Relaxed surfaces of Ti4GeN3 (P63/mmc)

Miller indices refer to the conventional cell with roughly a = 3.0 Å, c = 22.6 Å. A slab's termination, or an adsorbate's site, needn't be the most stable one. Unless it was free, the lattice is the bulk crystal's, which may come from another functional.

A (10-10) slab (8 Ge, 24 N and 32 Ti atoms), relaxed in r2SCAN+rVV10 with the first 40 atoms held:
64
Lattice="3.0014 0 0 0 22.6071 0 0 0 29.4295" pbc="T T F"
Ti 1.501 1.242 11.682
Ti 1.501 10.061 11.682
N 1.501 13.742 11.682
N 1.501 20.169 11.682
N 0 2.438 12.549
N 0 8.865 12.549
Ti 0 12.546 12.549
Ge 0 16.955 12.549
Ti 0 21.365 12.549
N 1.501 0 13.415
Ti 1.501 3.58 13.415
Ti 1.501 7.724 13.415
N 1.501 11.304 13.415
Ti 1.501 14.883 13.415
Ti 1.501 19.027 13.415
Ti 0 1.242 14.282
Ge 0 5.652 14.282
Ti 0 10.061 14.282
N 0 13.742 14.282
N 0 20.169 14.282
N 1.501 2.438 15.148
N 1.501 8.865 15.148
Ti 1.501 12.546 15.148
Ge 1.501 16.955 15.148
Ti 1.501 21.365 15.148
N 0 0 16.014
Ti 0 3.58 16.014
Ti 0 7.724 16.014
N 0 11.304 16.014
Ti 0 14.883 16.014
Ti 0 19.027 16.014
Ti 1.501 1.242 16.881
Ge 1.501 5.652 16.881
Ti 1.501 10.061 16.881
N 1.501 13.742 16.881
N 1.501 20.169 16.881
N 0 2.438 17.747
N 0 8.865 17.747
Ti 0 12.546 17.747
Ti 0 21.365 17.747
Ge 0 16.955 7.396
Ti 1.501 14.889 8.381
Ti 1.501 19.021 8.381
N 0 13.683 9.044
N 0 20.228 9.044
Ge 1.501 16.955 9.954
Ti 1.501 12.566 10.051
Ti 1.501 21.345 10.051
N 0 0.071 10.765
N 0 11.233 10.765
Ti 0 14.886 10.846
Ti 0 19.024 10.846
Ti 1.501 3.583 18.584
Ti 1.501 7.721 18.584
N 1.501 11.374 18.665
N 1.501 22.537 18.665
Ti 0 1.262 19.378
Ti 0 10.041 19.378
Ge 0 5.652 19.476
N 1.501 2.379 20.385
N 1.501 8.924 20.385
Ti 0 3.586 21.048
Ti 0 7.718 21.048
Ge 1.501 5.652 22.033

A (10-11) slab (8 Ge, 24 N and 32 Ti atoms), relaxed in r2SCAN+rVV10 with the first 38 atoms held:
64
Lattice="3.0014 0 0 1.5007 22.7561 0 0 0 29.5268" pbc="T T F"
N 3.001 10.636 11.632
Ti 1.501 20.73 11.921
Ti 3.001 14.192 12.041
N 3.001 1.63 12.341
Ti 1.501 9.302 12.351
Ti 3.001 18.309 12.515
N 1.501 12.959 12.772
N 3.001 21.865 12.924
N 3.001 8.016 13.075
Ti 1.501 2.665 13.332
Ti 3.001 11.672 13.496
N 1.501 19.344 13.506
Ti 1.501 6.783 13.806
Ti 3.001 0.245 13.926
Ge 3.001 16.053 13.999
N 1.501 10.339 14.215
Ge 3.001 4.625 14.43
Ti 3.001 20.433 14.503
Ti 1.501 13.895 14.624
N 1.501 1.334 14.924
Ti 3.001 9.006 14.934
Ti 1.501 18.012 15.097
N 3.001 12.662 15.354
N 1.501 21.568 15.506
N 1.501 7.719 15.658
Ti 3.001 2.369 15.915
Ti 1.501 11.375 16.078
N 3.001 19.047 16.088
Ti 3.001 6.486 16.388
Ti 3.001 22.704 16.509
Ge 1.501 15.756 16.582
N 3.001 10.042 16.797
Ge 1.501 4.328 17.012
Ti 1.501 20.136 17.085
Ti 3.001 13.598 17.206
N 3.001 1.037 17.506
Ti 1.501 8.709 17.516
N 1.501 12.365 17.936
Ti 3.001 18.944 7.577
N 1.501 20.008 8.334
Ge 3.001 16.545 8.396
Ti 3.001 20.999 9.476
Ti 1.501 14.486 9.605
Ti 1.501 18.549 9.948
N 3.001 13.219 10.114
N 1.501 22.208 10.355
N 3.001 19.63 10.938
Ti 1.501 12.006 11.013
Ge 1.501 16.364 11.349
Ti 1.501 0.438 11.447
N 3.001 21.203 18.126
N 3.001 7.44 18.237
Ti 1.501 2.079 18.467
Ti 3.001 11.005 18.535
Ti 1.501 6.191 18.936
Ti 1.501 22.439 18.994
N 1.501 9.784 19.391
Ge 3.001 4.034 19.588
Ti 3.001 8.406 19.989
N 1.501 0.68 20.122
Ti 3.001 1.802 20.916
N 1.501 7.183 20.867
Ti 3.001 5.911 21.382
Ge 1.501 3.745 22.123

A (10-12) slab (10 Ge, 30 N and 40 Ti atoms), relaxed in r2SCAN+rVV10 with the first 52 atoms held:
80
Lattice="3.0014 0 0 0 23.1972 0 0 0 31.5037" pbc="T T F"
N 0 7.087 11.828
Ti 0 22.466 11.808
N 1.501 12.033 12.076
Ti 1.501 19.85 12.096
Ti 1.501 5.78 12.416
Ti 0 17.378 12.416
Ti 0 10.673 12.653
Ge 0 3.566 12.796
N 1.501 0.24 12.921
N 1.501 9.268 13.219
N 0 20.867 13.219
N 1.501 18.297 13.517
Ge 0 14.971 13.641
Ti 0 7.863 13.785
Ti 0 1.158 14.021
Ti 1.501 12.757 14.021
Ti 1.501 21.884 14.342
N 1.501 6.504 14.361
N 0 11.45 14.609
Ti 0 19.268 14.629
Ti 0 5.197 14.95
Ti 1.501 16.796 14.95
Ti 1.501 10.091 15.186
Ge 1.501 2.984 15.33
N 0 22.855 15.454
N 0 8.686 15.752
N 1.501 20.285 15.752
N 0 17.714 16.05
Ge 1.501 14.388 16.174
Ti 1.501 7.281 16.318
Ti 1.501 0.576 16.554
Ti 0 12.175 16.554
N 0 5.921 16.894
Ti 0 21.301 16.875
N 1.501 10.868 17.143
Ti 1.501 18.685 17.162
Ti 1.501 4.615 17.483
Ti 0 16.213 17.483
Ti 0 9.508 17.719
Ge 0 2.401 17.863
N 1.501 22.272 17.987
N 1.501 8.103 18.285
N 0 19.702 18.285
N 1.501 17.132 18.583
Ge 0 13.806 18.707
Ti 0 6.698 18.851
Ti 1.501 11.592 19.087
Ti 0 23.191 19.087
N 1.501 5.339 19.427
Ti 1.501 20.719 19.408
N 0 10.285 19.676
Ti 0 18.103 19.695
Ti 0 18.559 7.584
Ge 0 16.081 8.131
N 1.501 19.536 8.448
Ti 1.501 13.896 9.115
N 0 12.589 9.485
Ti 0 20.411 9.693
Ti 1.501 17.919 9.896
Ti 1.501 11.268 10.231
N 0 9.824 10.668
N 1.501 21.533 10.67
Ge 1.501 15.586 11.034
N 0 18.882 10.995
Ti 1.501 8.507 11.38
Ti 0 13.356 11.52
Ti 0 4.016 19.984
Ti 1.501 8.864 20.124
Ge 1.501 1.786 20.469
N 0 21.687 20.509
N 0 7.548 20.835
N 1.501 19.036 20.834
Ti 1.501 6.104 21.273
Ti 1.501 22.65 21.608
Ti 0 20.158 21.811
N 0 4.783 22.018
Ti 1.501 3.476 22.388
N 1.501 21.033 23.056
Ge 0 1.291 23.373
Ti 0 22.01 23.919

A (10-13) slab (10 Ge, 30 N and 40 Ti atoms), relaxed in r2SCAN+rVV10 with the first 39 atoms held:
80
Lattice="3.0014 0 0 1.5007 23.9143 0 0 0 29.3778" pbc="T T F"
Ti 1.501 8.752 11.846
Ti 3.001 23.06 12.199
N 3.001 7.295 12.26
Ti 1.501 15.445 12.321
Ti 3.001 17.937 12.265
Ti 1.501 20.568 12.256
Ti 1.501 5.838 12.674
N 3.001 4.425 13.103
Ge 1.501 12.921 13.284
Ti 3.001 10.679 13.427
N 3.001 16.241 13.513
N 1.501 18.829 13.489
N 3.001 21.416 13.465
Ti 1.501 3.064 13.55
Ge 3.001 0.822 13.694
N 1.501 9.318 13.874
Ti 3.001 7.905 14.303
N 1.501 6.448 14.717
Ti 1.501 17.089 14.722
Ti 3.001 19.721 14.713
Ti 1.501 22.213 14.656
Ti 3.001 14.597 14.779
Ti 3.001 4.991 15.131
N 1.501 3.578 15.56
Ge 3.001 12.073 15.741
Ti 1.501 9.832 15.885
N 3.001 17.981 15.946
N 1.501 20.569 15.922
Ti 3.001 2.216 16.007
N 1.501 15.394 15.97
Ge 3.001 23.889 16.151
N 3.001 8.47 16.331
Ti 1.501 7.057 16.761
Ti 3.001 21.365 17.113
N 3.001 5.6 17.175
Ti 1.501 13.75 17.236
Ti 3.001 16.242 17.179
Ti 1.501 18.873 17.17
Ti 1.501 4.143 17.589
Ti 1.501 17.185 7.412
Ti 3.001 19.649 7.615
Ge 1.501 14.636 8.028
N 3.001 17.884 8.595
N 1.501 20.574 8.602
Ti 3.001 12.34 8.671
N 1.501 11.002 8.897
Ti 3.001 9.61 9.502
N 1.501 8.14 9.779
Ti 1.501 18.751 9.823
Ti 3.001 16.255 9.855
Ti 3.001 21.334 9.922
Ti 3.001 6.75 10.337
N 1.501 5.293 10.577
Ge 3.001 13.805 10.771
Ti 1.501 11.544 11.004
N 3.001 19.676 11.047
N 1.501 22.286 11.01
Ge 1.501 1.698 11.101
Ti 3.001 3.988 11.1
N 1.501 17.062 11.055
N 3.001 10.16 11.423
N 3.001 2.737 18.01
N 3.001 14.5 18.096
Ti 3.001 8.908 18.33
Ge 1.501 11.203 18.332
Ti 1.501 1.357 18.426
N 1.501 17.187 18.359
N 3.001 19.732 18.373
Ge 1.501 23.008 18.667
N 1.501 7.605 18.857
Ti 3.001 6.145 19.098
Ti 3.001 18.087 19.508
Ti 1.501 20.579 19.563
N 1.501 4.76 19.656
Ti 3.001 3.288 19.932
N 1.501 1.896 20.532
Ti 3.001 0.558 20.76
N 1.501 18.817 20.834
Ge 3.001 22.211 21.518
Ti 3.001 19.696 21.802
